Relaxed structures from a DFT study of the Si vacancy at the Si core of the basal 30° Shockley partial in SiC (P63mc)

They can include metastable forms and reference structures, such as a clean host or a free molecule. Learned potentials proposed many of the starting structures, and made any amorphous part.

The defect in the dipole's cell (C448Si447), relaxed in r2SCAN:
895
Lattice="19.1785 -20.1684 -0.681 18.2296 20.1684 0.7312 0 0 12.3107" pbc="T T T"
C 20.721 -0.309 0.032
Si 17.15 0.311 0.043
Si 20.827 -2.197 0.149
C 15.398 -0.33 0.095
C 26.088 -0.208 0.131
Si 11.87 0.264 0.051
C 17.269 -17.957 0.178
Si 20.834 -17.332 0.186
C 20.887 -15.442 0.242
C 20.901 -5.35 0.25
Si 19.109 -4.727 0.236
C 19.059 -2.832 0.169
C 24.465 -2.777 0.211
Si 15.494 -2.219 0.2
C 15.553 -15.434 0.273
Si 19.113 -14.808 0.251
C 19.141 -12.913 0.285
C 24.502 -12.927 0.312
Si 15.585 -12.288 0.319
Si 20.926 -12.289 0.288
C 15.593 -10.404 0.323
C 20.933 -10.397 0.302
Si 17.37 -9.771 0.301
Si 22.715 -9.761 0.324
C 17.363 -7.879 0.287
C 22.708 -7.859 0.321
Si 15.583 -7.261 0.3
Si 20.921 -7.241 0.288
C 15.564 -5.376 0.276
Si 13.783 -4.756 0.314
Si 24.486 -4.678 0.289
C 13.744 -2.863 0.279
Si 10.25 -2.319 0.338
Si 26.264 -2.067 0.261
C 13.806 -12.904 0.358
C 10.257 -10.394 0.427
C 26.288 -10.404 0.384
Si 12.037 -9.776 0.374
Si 28.071 -9.768 0.449
C 12.033 -7.894 0.357
Si 10.253 -7.287 0.418
Si 26.286 -7.21 0.394
C 10.25 -5.415 0.422
C 26.284 -5.3 0.366
C 28.067 -7.856 0.474
Si 8.479 -4.786 0.495
Si 29.888 -4.7 0.532
C 8.486 -2.907 0.535
C 31.668 -5.349 0.587
C 29.925 -2.802 0.586
Si 4.997 -2.222 0.647
Si 8.667 0.247 0.591
C 3.218 -2.845 0.66
Si 31.735 -2.187 0.67
C 5.072 -0.328 0.745
C 31.84 -0.29 0.808
Si 3.323 0.312 0.771
Si 35.416 0.321 0.822
Si 30.078 0.375 0.835
C 3.424 2.202 0.867
Si 7.05 2.787 0.935
Si 33.74 2.846 0.944
C 8.847 2.114 0.989
C 30.211 2.249 1.004
C 7.09 4.684 0.994
Si 5.303 5.338 0.961
Si 7.112 7.86 1.039
Si 28.494 2.945 1.129
Si 10.699 5.296 1.123
Si 32.019 5.375 1.058
C 10.69 7.211 1.123
C 28.487 4.813 1.165
Si 26.709 5.414 1.248
C 26.709 7.293 1.237
Si 12.473 7.853 1.206
Si 28.487 7.901 1.172
C 12.464 9.754 1.215
Si 24.926 10.397 1.229
C 24.928 12.279 1.224
Si 12.47 12.924 1.243
C 24.966 2.263 1.342
C 12.498 4.683 1.261
C 23.174 4.759 1.335
Si 16.078 5.35 1.333
C 16.052 7.246 1.286
C 21.382 7.267 1.316
Si 17.828 7.877 1.308
Si 23.153 7.896 1.29
C 17.817 9.766 1.293
C 23.149 9.776 1.268
Si 14.248 10.39 1.26
Si 19.596 10.399 1.294
C 14.251 12.292 1.278
C 19.602 12.293 1.298
Si 17.826 12.915 1.305
Si 23.158 12.908 1.27
C 17.85 14.805 1.333
C 23.173 14.791 1.299
Si 16.078 15.439 1.33
Si 21.409 15.431 1.333
C 14.342 2.189 1.43
C 19.706 2.216 1.444
Si 12.525 2.785 1.358
Si 17.919 2.837 1.438
Si 23.206 2.873 1.393
C 17.866 4.726 1.367
Si 21.4 5.376 1.353
C 16.128 17.334 1.387
Si 17.918 17.963 1.407
Si 25.05 0.367 1.498
C 17.998 19.859 1.485
C 18.063 -0.321 1.588
C 23.328 -0.294 1.581
Si 14.455 0.298 1.608
Si 19.812 0.321 1.554
C 19.93 -17.959 1.71
Si 18.166 -17.328 1.725
C 16.397 -2.846 1.738
C 21.734 -2.821 1.711
Si 18.154 -2.21 1.696
Si 23.507 -2.177 1.709
C 12.665 -0.352 1.699
C 18.215 -15.439 1.783
Si 16.447 -14.804 1.812
Si 21.793 -14.815 1.791
C 16.472 -12.912 1.848
C 21.819 -12.916 1.824
Si 18.253 -12.289 1.829
Si 23.607 -12.293 1.848
C 18.261 -10.401 1.838
Si 20.04 -9.766 1.838
C 14.695 -7.881 1.848
C 20.032 -7.87 1.828
Si 18.249 -7.252 1.819
C 18.228 -5.364 1.786
C 23.585 -5.33 1.825
Si 16.443 -4.739 1.797
Si 21.785 -4.715 1.784
Si 12.83 -2.235 1.811
Si 12.924 -12.277 1.909
C 12.927 -10.4 1.904
C 23.61 -10.396 1.869
Si 14.703 -9.772 1.865
Si 25.394 -9.76 1.914
C 25.388 -7.848 1.922
Si 12.914 -7.267 1.884
Si 23.599 -7.227 1.864
C 12.895 -5.38 1.869
Si 11.114 -4.759 1.945
Si 27.185 -4.662 1.914
C 27.199 -2.74 1.852
Si 9.364 -9.776 1.974
C 9.362 -7.9 1.962
Si 7.589 -7.277 2.022
Si 28.964 -7.225 2.03
C 7.598 -5.402 2.045
C 28.972 -5.32 2.044
C 11.068 -2.833 1.952
Si 5.838 -4.751 2.103
Si 32.576 -4.72 2.147
Si 7.665 -2.26 2.116
Si 29.018 -2.168 2.111
C 5.875 -2.857 2.16
C 32.622 -2.822 2.207
Si 2.346 -2.209 2.209
Si 34.423 -2.201 2.25
C 7.826 -0.368 2.195
C 2.417 -0.314 2.286
C 29.143 -0.272 2.335
C 34.503 -0.305 2.345
Si 0.664 0.319 2.305
Si 6.025 0.287 2.274
Si 32.739 0.333 2.368
Si 27.496 0.502 2.371
C 6.125 2.174 2.441
Si 4.343 2.82 2.424
C 32.842 2.22 2.476
Si 31.094 2.864 2.543
C 4.394 4.713 2.483
Si 9.782 2.726 2.62
C 9.792 4.645 2.626
C 31.126 4.75 2.603
Si 8.001 5.309 2.558
C 8.008 7.221 2.584
C 27.578 2.311 2.658
Si 29.369 5.412 2.689
C 29.376 7.29 2.702
Si 9.793 7.849 2.652
C 9.787 9.755 2.678
Si 11.569 10.392 2.744
Si 25.82 2.921 2.835
C 25.822 4.79 2.808
Si 13.396 5.329 2.802
C 13.375 7.231 2.761
C 24.042 7.282 2.827
Si 15.154 7.866 2.813
Si 25.817 7.901 2.781
C 15.143 9.76 2.806
C 20.485 9.772 2.832
C 25.815 9.775 2.76
Si 16.924 10.395 2.829
Si 22.261 10.402 2.812
C 11.568 12.3 2.768
C 16.93 12.292 2.84
C 22.267 12.29 2.811
Si 15.15 12.916 2.826
Si 20.494 12.915 2.838
C 11.608 2.135 2.9
C 15.192 4.713 2.873
C 20.524 4.738 2.905
Si 18.744 5.362 2.899
Si 24.048 5.398 2.855
C 18.72 7.256 2.855
Si 20.492 7.886 2.851
C 15.174 14.809 2.853
C 20.515 14.802 2.866
Si 18.747 15.436 2.881
C 18.792 17.33 2.936
C 17.039 2.206 2.987
C 22.346 2.233 2.955
Si 15.241 2.823 2.958
Si 20.571 2.849 2.971
C 15.407 -0.335 3.14
C 20.692 -0.312 3.12
C 26.009 -0.269 3.079
Si 17.154 0.31 3.102
Si 22.433 0.338 3.085
C 19.051 -2.834 3.25
Si 20.816 -2.199 3.229
C 17.267 -17.956 3.252
Si 20.836 -17.333 3.261
C 15.553 -15.433 3.349
C 20.888 -15.442 3.319
Si 19.114 -14.808 3.328
C 20.897 -5.353 3.329
Si 19.106 -4.729 3.315
C 13.745 -2.868 3.337
C 24.439 -2.796 3.287
Si 15.494 -2.223 3.265
Si 26.221 -2.142 3.317
Si 11.795 0.254 3.3
C 13.807 -12.904 3.435
C 19.142 -12.913 3.363
C 24.499 -12.924 3.389
Si 15.586 -12.287 3.395
Si 20.926 -12.289 3.365
C 15.593 -10.403 3.397
C 20.933 -10.397 3.38
Si 12.036 -9.776 3.45
Si 17.37 -9.771 3.378
Si 22.715 -9.762 3.402
C 12.034 -7.894 3.434
C 17.363 -7.879 3.363
C 22.707 -7.861 3.398
Si 15.584 -7.261 3.378
Si 20.92 -7.243 3.366
C 15.565 -5.376 3.35
C 26.279 -5.305 3.444
Si 13.784 -4.759 3.387
Si 24.474 -4.695 3.368
C 10.256 -10.392 3.504
C 26.288 -10.404 3.462
Si 28.071 -9.769 3.527
Si 10.253 -7.288 3.486
Si 26.284 -7.214 3.472
C 10.248 -5.417 3.493
C 28.066 -7.856 3.552
Si 8.476 -4.792 3.584
Si 29.885 -4.694 3.612
C 8.475 -2.918 3.646
Si 10.23 -2.317 3.599
C 31.666 -5.345 3.664
C 3.219 -2.844 3.731
C 29.919 -2.786 3.667
Si 4.999 -2.222 3.716
Si 31.732 -2.186 3.749
C 5.082 -0.327 3.788
Si 3.328 0.312 3.827
Si 8.595 0.261 3.841
C 31.81 -0.289 3.884
Si 35.414 0.322 3.894
Si 30.046 0.365 3.946
C 3.427 2.202 3.941
Si 7.036 2.802 4.02
Si 33.738 2.847 4.018
Si 5.3 5.343 4.039
C 8.812 2.138 4.085
C 30.186 2.242 4.075
C 7.082 4.695 4.073
Si 32.019 5.375 4.134
Si 7.111 7.86 4.117
C 10.22 -0.507 4.162
Si 28.452 2.903 4.204
C 28.473 4.781 4.229
Si 10.7 5.296 4.197
C 10.691 7.211 4.2
Si 28.485 7.904 4.248
C 12.504 4.688 4.332
Si 26.705 5.412 4.324
C 26.709 7.291 4.313
Si 12.473 7.852 4.284
C 12.464 9.753 4.292
C 23.149 9.777 4.346
Si 14.247 10.391 4.338
Si 24.926 10.399 4.306
C 24.929 12.281 4.3
Si 12.469 12.925 4.32
Si 23.158 12.908 4.345
C 24.987 2.26 4.412
Si 12.539 2.795 4.43
C 17.864 4.725 4.446
C 23.179 4.755 4.412
Si 16.076 5.348 4.412
Si 21.402 5.375 4.43
C 16.052 7.245 4.364
C 21.383 7.266 4.393
Si 17.827 7.876 4.386
Si 23.153 7.897 4.368
C 17.817 9.766 4.371
Si 19.596 10.399 4.372
C 14.25 12.293 4.355
C 19.602 12.293 4.377
Si 17.826 12.915 4.383
C 17.85 14.805 4.411
C 23.173 14.792 4.372
Si 16.078 15.439 4.406
Si 21.409 15.431 4.408
C 14.359 2.191 4.503
C 19.702 2.215 4.527
Si 17.915 2.835 4.519
Si 23.215 2.868 4.469
C 16.128 17.334 4.461
Si 17.918 17.964 4.483
C 23.348 -0.291 4.629
Si 19.796 0.32 4.639
Si 25.087 0.369 4.564
C 17.996 19.859 4.56
C 18.042 -0.321 4.672
Si 14.541 0.297 4.672
C 19.933 -17.96 4.786
Si 18.167 -17.329 4.8
C 16.385 -2.843 4.818
C 21.731 -2.822 4.787
Si 18.145 -2.21 4.776
Si 23.5 -2.178 4.786
C 12.85 -0.367 4.757
C 18.216 -15.439 4.86
Si 16.447 -14.804 4.889
Si 21.789 -14.811 4.869
C 16.471 -12.911 4.925
C 21.817 -12.913 4.903
Si 18.252 -12.289 4.907
Si 23.606 -12.293 4.927
C 18.26 -10.401 4.916
C 23.61 -10.396 4.948
Si 14.707 -9.778 4.943
Si 20.039 -9.767 4.916
C 14.706 -7.894 4.926
C 20.031 -7.871 4.906
Si 18.247 -7.252 4.898
Si 23.598 -7.232 4.943
C 12.929 -5.419 4.947
C 18.224 -5.364 4.865
C 23.581 -5.338 4.905
Si 16.438 -4.738 4.876
Si 21.783 -4.718 4.862
C 27.188 -2.737 4.919
Si 12.876 -2.262 4.885
Si 12.923 -12.277 4.984
C 12.928 -10.399 4.981
Si 25.394 -9.761 4.993
C 9.365 -7.892 5.041
C 25.388 -7.85 5.001
Si 12.931 -7.287 4.962
Si 11.155 -4.839 5.019
Si 27.184 -4.663 4.991
C 11.169 -3.009 5.022
Si 9.365 -9.773 5.053
Si 7.588 -7.279 5.101
Si 28.964 -7.225 5.107
C 7.59 -5.406 5.125
C 28.972 -5.319 5.122
Si 5.828 -4.757 5.182
Si 32.578 -4.721 5.223
C 5.843 -2.87 5.24
Si 7.602 -2.252 5.198
Si 29.012 -2.149 5.208
C 32.628 -2.823 5.279
Si 2.353 -2.209 5.286
Si 34.427 -2.201 5.324
C 7.614 -0.358 5.295
C 2.436 -0.313 5.361
C 34.51 -0.305 5.412
Si 0.673 0.318 5.379
Si 5.928 0.303 5.365
Si 32.752 0.333 5.432
C 29.14 -0.259 5.474
C 6.1 2.188 5.522
C 32.839 2.221 5.546
Si 4.333 2.831 5.504
Si 31.088 2.864 5.613
C 4.388 4.721 5.561
Si 8.003 5.31 5.635
Si 9.8 2.739 5.688
C 9.797 4.652 5.702
C 31.123 4.75 5.674
C 8.008 7.221 5.662
Si 9.793 7.848 5.73
C 27.581 2.364 5.767
Si 29.366 5.41 5.751
C 13.374 7.228 5.84
C 29.375 7.288 5.771
C 9.787 9.754 5.756
C 25.816 9.778 5.837
Si 11.569 10.392 5.821
C 11.568 12.301 5.845
C 10.245 -0.516 5.902
Si 25.83 2.928 5.916
C 25.819 4.796 5.886
Si 13.394 5.325 5.884
Si 24.049 5.401 5.934
C 18.722 7.255 5.932
C 24.042 7.284 5.905
Si 15.154 7.865 5.891
Si 20.494 7.885 5.929
Si 25.817 7.903 5.858
C 15.143 9.759 5.884
C 20.486 9.771 5.91
Si 16.924 10.394 5.907
Si 22.262 10.403 5.89
C 16.93 12.292 5.917
C 22.268 12.292 5.889
Si 15.151 12.916 5.903
Si 20.495 12.915 5.915
C 15.175 14.809 5.93
C 20.517 14.803 5.944
C 11.639 2.153 5.96
C 22.36 2.23 6.033
Si 15.238 2.822 6.04
Si 20.579 2.847 6.049
C 15.19 4.712 5.954
C 20.529 4.736 5.983
Si 18.747 5.361 5.976
Si 18.748 15.437 5.958
C 18.796 17.331 6.012
C 25.936 -0.289 6.099
Si 27.578 0.548 6.148
C 17.037 2.206 6.071
C 20.71 -0.312 6.194
Si 11.87 0.264 6.207
Si 17.151 0.311 6.204
Si 22.458 0.335 6.156
C 17.268 -17.956 6.327
Si 20.834 -17.333 6.341
C 19.054 -2.834 6.326
Si 20.819 -2.2 6.307
C 15.4 -0.33 6.254
C 15.552 -15.433 6.424
C 20.886 -15.442 6.397
Si 19.113 -14.808 6.406
C 19.141 -12.913 6.44
Si 20.926 -12.289 6.444
C 17.363 -7.878 6.443
Si 20.919 -7.243 6.445
C 15.564 -5.376 6.432
C 20.898 -5.353 6.408
Si 19.107 -4.728 6.393
Si 24.471 -4.698 6.445
C 13.744 -2.863 6.436
C 24.429 -2.803 6.361
Si 15.495 -2.22 6.357
Si 26.204 -2.142 6.379
C 13.805 -12.903 6.511
C 24.501 -12.927 6.467
Si 15.585 -12.287 6.473
C 15.593 -10.403 6.478
C 20.932 -10.398 6.458
C 26.288 -10.404 6.54
Si 12.037 -9.776 6.529
Si 17.37 -9.771 6.457
Si 22.714 -9.762 6.481
C 12.034 -7.894 6.512
C 22.707 -7.861 6.479
Si 15.584 -7.261 6.456
C 26.279 -5.301 6.523
Si 13.783 -4.757 6.47
Si 10.25 -2.319 6.494
C 10.258 -10.394 6.581
Si 28.071 -9.769 6.605
C 28.067 -7.856 6.629
Si 10.253 -7.287 6.573
Si 26.284 -7.213 6.551
C 10.25 -5.415 6.578
C 31.671 -5.349 6.741
Si 8.479 -4.786 6.651
Si 29.893 -4.699 6.689
C 8.486 -2.907 6.69
C 29.937 -2.8 6.738
Si 8.667 0.247 6.747
C 3.217 -2.845 6.815
Si 4.997 -2.222 6.802
Si 31.751 -2.192 6.824
C 5.071 -0.328 6.9
Si 3.322 0.312 6.925
C 31.879 -0.296 6.957
Si 30.143 0.347 7.022
Si 35.418 0.322 6.967
C 3.424 2.202 7.022
C 8.847 2.114 7.144
Si 7.05 2.787 7.091
Si 33.739 2.847 7.091
C 7.09 4.685 7.149
Si 5.303 5.338 7.116
C 30.203 2.244 7.153
Si 32.017 5.377 7.209
Si 7.112 7.86 7.195
Si 28.48 2.968 7.283
C 28.49 4.823 7.31
Si 10.699 5.296 7.278
C 10.69 7.211 7.279
Si 28.487 7.9 7.325
C 12.498 4.683 7.417
Si 26.709 5.418 7.402
C 16.053 7.246 7.442
C 26.708 7.295 7.391
Si 12.473 7.853 7.362
Si 23.154 7.896 7.446
C 12.464 9.753 7.37
C 17.818 9.765 7.449
C 23.149 9.776 7.424
Si 14.248 10.39 7.416
Si 19.596 10.399 7.449
Si 24.926 10.397 7.385
C 14.252 12.291 7.433
C 24.928 12.279 7.379
Si 12.471 12.923 7.398
Si 23.158 12.908 7.425
C 25.002 2.252 7.495
Si 12.525 2.785 7.514
C 17.867 4.725 7.523
C 23.184 4.752 7.491
Si 16.079 5.349 7.489
Si 21.406 5.372 7.509
C 21.384 7.264 7.471
Si 17.828 7.876 7.464
C 19.602 12.293 7.454
Si 17.826 12.915 7.461
C 17.85 14.805 7.488
C 23.173 14.791 7.454
Si 16.078 15.439 7.483
Si 21.409 15.431 7.488
C 16.128 17.335 7.537
C 14.342 2.189 7.586
C 19.712 2.215 7.604
Si 17.922 2.836 7.596
Si 23.228 2.864 7.551
Si 17.919 17.964 7.559
C 17.999 19.859 7.633
C 23.356 -0.298 7.724
Si 19.823 0.321 7.721
Si 25.085 0.353 7.656
C 18.071 -0.321 7.751
Si 14.455 0.298 7.765
C 19.928 -17.96 7.864
Si 18.164 -17.329 7.879
C 18.214 -15.44 7.937
Si 21.792 -14.815 7.946
C 18.228 -5.363 7.944
Si 21.784 -4.716 7.942
C 16.398 -2.846 7.896
C 21.735 -2.822 7.867
Si 18.157 -2.209 7.855
Si 23.507 -2.183 7.871
C 12.665 -0.352 7.855
Si 16.446 -14.805 7.966
C 16.471 -12.913 8.003
C 21.819 -12.916 7.98
Si 18.252 -12.289 7.985
Si 23.606 -12.293 8.004
C 18.26 -10.401 7.994
C 23.61 -10.396 8.025
Si 14.703 -9.771 8.02
Si 20.04 -9.766 7.995
C 14.695 -7.881 8.004
C 20.032 -7.87 7.985
Si 12.914 -7.267 8.039
Si 18.249 -7.251 7.976
Si 23.599 -7.229 8.023
C 12.895 -5.38 8.025
C 23.583 -5.334 7.986
Si 16.444 -4.739 7.954
C 27.209 -2.719 7.988
Si 12.83 -2.235 7.967
Si 12.924 -12.276 8.063
C 12.928 -10.399 8.059
Si 9.365 -9.778 8.13
Si 25.394 -9.759 8.071
C 9.363 -7.901 8.117
C 25.389 -7.847 8.08
Si 11.114 -4.759 8.1
Si 27.191 -4.653 8.066
C 11.068 -2.833 8.108
Si 7.589 -7.278 8.178
Si 28.965 -7.225 8.185
C 7.598 -5.402 8.2
C 28.975 -5.32 8.198
Si 5.838 -4.751 8.259
Si 32.58 -4.723 8.303
C 5.875 -2.857 8.316
Si 7.665 -2.26 8.271
Si 29.057 -2.162 8.282
C 7.825 -0.368 8.35
C 32.632 -2.826 8.361
Si 2.345 -2.209 8.364
Si 34.431 -2.201 8.404
C 2.416 -0.314 8.441
Si 6.024 0.286 8.429
C 34.531 -0.307 8.494
Si 0.662 0.318 8.459
Si 32.781 0.332 8.516
Si 27.655 0.544 8.515
C 29.298 -0.294 8.565
C 6.124 2.174 8.597
C 32.852 2.222 8.624
Si 4.343 2.819 8.579
C 4.394 4.713 8.638
Si 31.102 2.868 8.691
Si 8.001 5.309 8.713
C 8.008 7.221 8.739
C 27.631 2.366 8.848
Si 9.781 2.726 8.776
C 9.791 4.645 8.781
C 31.129 4.754 8.752
Si 29.373 5.416 8.839
Si 9.793 7.849 8.807
C 9.787 9.755 8.834
C 13.376 7.231 8.916
C 29.377 7.293 8.855
Si 25.818 7.9 8.937
C 25.816 9.775 8.916
Si 11.569 10.392 8.899
C 11.569 12.3 8.922
Si 25.862 2.915 9.001
C 15.192 4.713 9.028
C 25.831 4.789 8.962
Si 13.396 5.329 8.958
Si 24.057 5.394 9.012
C 18.722 7.255 9.01
C 24.044 7.28 8.983
Si 15.155 7.866 8.968
Si 20.494 7.884 9.007
C 15.144 9.759 8.961
C 20.486 9.77 8.987
Si 16.925 10.394 8.984
Si 22.262 10.402 8.967
C 16.931 12.291 8.995
C 22.267 12.29 8.967
Si 15.152 12.915 8.981
Si 20.494 12.915 8.993
C 15.177 14.808 9.008
C 20.515 14.802 9.022
Si 18.747 15.436 9.037
C 11.607 2.135 9.055
C 17.04 2.206 9.143
C 22.369 2.229 9.112
Si 15.241 2.823 9.113
Si 20.586 2.845 9.128
C 20.531 4.735 9.061
Si 18.748 5.36 9.054
C 18.791 17.331 9.091
C 26.096 -0.238 9.212
C 15.408 -0.334 9.297
C 20.732 -0.308 9.285
Si 17.156 0.31 9.259
Si 22.494 0.336 9.258
C 17.269 -17.958 9.409
Si 20.834 -17.333 9.417
C 19.06 -2.831 9.408
C 24.459 -2.783 9.437
Si 15.495 -2.222 9.421
Si 20.829 -2.196 9.39
C 15.553 -15.434 9.505
C 20.887 -15.443 9.474
Si 19.113 -14.809 9.483
C 19.141 -12.913 9.518
C 24.5 -12.924 9.545
Si 20.926 -12.289 9.521
C 20.933 -10.397 9.535
Si 17.37 -9.771 9.534
C 17.363 -7.879 9.519
Si 15.584 -7.261 9.533
Si 20.92 -7.241 9.524
C 15.565 -5.376 9.506
C 20.9 -5.35 9.488
Si 13.785 -4.758 9.542
Si 19.109 -4.726 9.472
Si 24.483 -4.684 9.522
C 13.745 -2.867 9.492
Si 26.248 -2.111 9.464
Si 11.794 0.254 9.455
C 13.807 -12.904 9.591
Si 15.585 -12.288 9.55
C 15.593 -10.404 9.553
C 26.288 -10.404 9.618
Si 12.037 -9.776 9.606
Si 22.715 -9.761 9.559
C 12.034 -7.894 9.589
C 22.707 -7.86 9.557
Si 10.253 -7.289 9.641
Si 26.287 -7.208 9.628
C 10.248 -5.418 9.648
C 26.286 -5.295 9.599
C 10.257 -10.393 9.66
Si 28.071 -9.768 9.682
C 28.067 -7.855 9.706
Si 8.476 -4.792 9.74
C 31.672 -5.352 9.82
Si 29.893 -4.704 9.769
C 8.474 -2.918 9.801
C 29.939 -2.813 9.823
Si 10.23 -2.317 9.754
C 3.218 -2.844 9.887
Si 4.998 -2.222 9.871
Si 31.751 -2.19 9.906
C 5.08 -0.327 9.944
C 31.905 -0.297 10.04
Si 3.326 0.311 9.983
Si 8.594 0.261 9.996
Si 35.42 0.321 10.054
Si 30.163 0.359 10.085
C 3.426 2.201 10.097
C 8.812 2.138 10.241
C 30.229 2.244 10.23
Si 7.036 2.802 10.176
Si 33.741 2.846 10.174
C 7.082 4.695 10.228
Si 5.299 5.343 10.194
C 10.219 -0.507 10.317
Si 32.019 5.376 10.289
Si 7.111 7.86 10.273
Si 28.496 2.909 10.364
C 28.492 4.799 10.392
Si 10.7 5.296 10.352
C 10.691 7.211 10.355
Si 12.473 7.852 10.439
Si 28.487 7.902 10.405
C 12.465 9.753 10.448
C 12.504 4.688 10.488
Si 26.715 5.406 10.483
C 16.052 7.245 10.519
C 21.385 7.264 10.549
C 26.711 7.289 10.47
Si 17.828 7.876 10.541
Si 23.155 7.895 10.523
C 17.817 9.765 10.526
C 23.15 9.775 10.501
Si 14.248 10.389 10.493
Si 19.596 10.399 10.527
Si 24.927 10.398 10.462
C 14.253 12.291 10.511
C 19.602 12.293 10.532
C 24.929 12.28 10.456
Si 12.472 12.922 10.476
Si 17.826 12.915 10.539
Si 23.158 12.908 10.5
C 23.173 14.792 10.527
C 25.018 2.266 10.571
Si 12.538 2.795 10.585
Si 23.239 2.86 10.627
C 17.865 4.725 10.6
C 23.186 4.751 10.568
Si 16.077 5.348 10.566
Si 21.408 5.371 10.586
C 17.851 14.805 10.567
Si 16.078 15.438 10.563
Si 21.409 15.431 10.564
C 16.128 17.334 10.619
Si 17.919 17.963 10.64
C 14.358 2.191 10.657
C 19.706 2.215 10.678
Si 17.918 2.835 10.672
C 18 19.859 10.719
C 18.05 -0.319 10.826
C 23.453 -0.275 10.815
Si 14.539 0.297 10.826
Si 19.809 0.32 10.793
Si 25.262 0.394 10.798
C 19.932 -17.961 10.943
C 21.754 -2.811 10.944
Si 18.149 -2.208 10.931
C 12.849 -0.367 10.911
Si 18.167 -17.33 10.959
C 18.215 -15.44 11.016
Si 16.446 -14.805 11.046
Si 21.789 -14.811 11.025
C 18.225 -5.362 11.02
Si 16.439 -4.737 11.031
Si 21.794 -4.709 11.018
C 16.387 -2.842 10.973
Si 12.875 -2.262 11.04
Si 23.538 -2.162 10.951
C 16.471 -12.912 11.081
C 21.817 -12.913 11.058
Si 12.924 -12.277 11.142
Si 18.252 -12.289 11.062
Si 23.606 -12.293 11.082
C 12.928 -10.399 11.137
C 18.26 -10.401 11.071
C 23.611 -10.396 11.103
Si 14.707 -9.778 11.098
Si 20.039 -9.766 11.072
Si 25.394 -9.759 11.147
C 14.706 -7.894 11.081
C 20.031 -7.87 11.062
Si 12.931 -7.287 11.117
Si 18.248 -7.251 11.053
Si 23.601 -7.224 11.099
C 12.928 -5.42 11.102
C 23.59 -5.327 11.061
Si 27.187 -4.645 11.149
C 27.196 -2.71 11.079
Si 9.366 -9.773 11.208
C 9.365 -7.893 11.196
C 25.39 -7.846 11.155
Si 11.155 -4.839 11.174
C 11.168 -3.009 11.177
Si 7.588 -7.279 11.257
Si 28.963 -7.224 11.263
C 7.59 -5.407 11.28
C 28.971 -5.32 11.277
Si 5.828 -4.757 11.337
Si 29.022 -2.146 11.344
Si 32.578 -4.723 11.381
C 5.842 -2.87 11.395
C 32.629 -2.826 11.443
Si 7.602 -2.252 11.353
Si 2.352 -2.209 11.442
C 7.614 -0.358 11.45
Si 34.428 -2.201 11.485
C 2.435 -0.314 11.518
Si 0.672 0.317 11.539
Si 5.928 0.303 11.52
C 29.35 -0.317 11.578
C 34.523 -0.307 11.582
Si 32.768 0.329 11.604
C 6.1 2.188 11.677
C 32.852 2.22 11.709
Si 4.332 2.831 11.659
C 4.388 4.72 11.716
Si 9.8 2.74 11.843
Si 31.104 2.866 11.771
C 31.129 4.752 11.834
Si 8.003 5.31 11.79
C 8.008 7.221 11.817
C 27.616 2.48 11.925
C 9.797 4.652 11.858
Si 29.371 5.411 11.915
C 29.377 7.29 11.933
Si 9.793 7.848 11.885
C 9.787 9.755 11.911
C 25.825 4.791 12.047
Si 13.394 5.325 12.039
C 13.374 7.229 11.995
Si 15.154 7.865 12.046
Si 25.819 7.901 12.013
C 15.143 9.759 12.039
C 25.817 9.776 11.993
Si 11.569 10.392 11.977
Si 22.262 10.402 12.044
C 11.568 12.301 12
C 22.268 12.292 12.044
C 10.245 -0.516 12.056
C 11.639 2.154 12.115
Si 25.843 2.903 12.084
C 15.19 4.713 12.109
C 20.528 4.736 12.137
Si 18.747 5.361 12.13
Si 24.052 5.397 12.09
C 18.721 7.256 12.087
C 24.043 7.282 12.061
Si 20.494 7.885 12.084
C 20.486 9.771 12.065
Si 16.925 10.394 12.062
C 16.93 12.291 12.073
Si 15.151 12.915 12.059
Si 20.495 12.915 12.071
C 15.176 14.808 12.087
C 20.517 14.803 12.099
Si 18.748 15.436 12.115
C 17.037 2.206 12.224
C 22.359 2.231 12.182
Si 15.237 2.822 12.194
Si 20.58 2.847 12.2
C 18.795 17.331 12.169
Si 22.478 0.336 12.307
